Relaxed crystal structures

MgPd3O4 (Pm-3n), relaxed in r2SCAN:
{"group": "Pm-3n", "cell": {"a": 5.691}, "sites": [["Mg", "2a", 0, 0, 0], ["Pd", "6c", 0.25, 0, 0.5], ["O", "8e", 0.25, 0.25, 0.25]]}

KPd3O4 (Pm-3n), relaxed in r2SCAN:
{"group": "Pm-3n", "cell": {"a": 5.78}, "sites": [["K", "2a", 0, 0, 0], ["Pd", "6c", 0.25, 0, 0.5], ["O", "8e", 0.25, 0.25, 0.25]]}

CdPd3O4 (Pm-3n), relaxed in r2SCAN:
{"group": "Pm-3n", "cell": {"a": 5.759}, "sites": [["Cd", "2a", 0, 0, 0], ["Pd", "6c", 0.25, 0, 0.5], ["O", "8e", 0.25, 0.25, 0.25]]}

AgPd3O4 (Pm-3n), relaxed in r2SCAN:
{"group": "Pm-3n", "cell": {"a": 5.74}, "sites": [["Ag", "2a", 0, 0, 0], ["Pd", "6c", 0.25, 0, 0.5], ["O", "8e", 0.25, 0.25, 0.25]]}
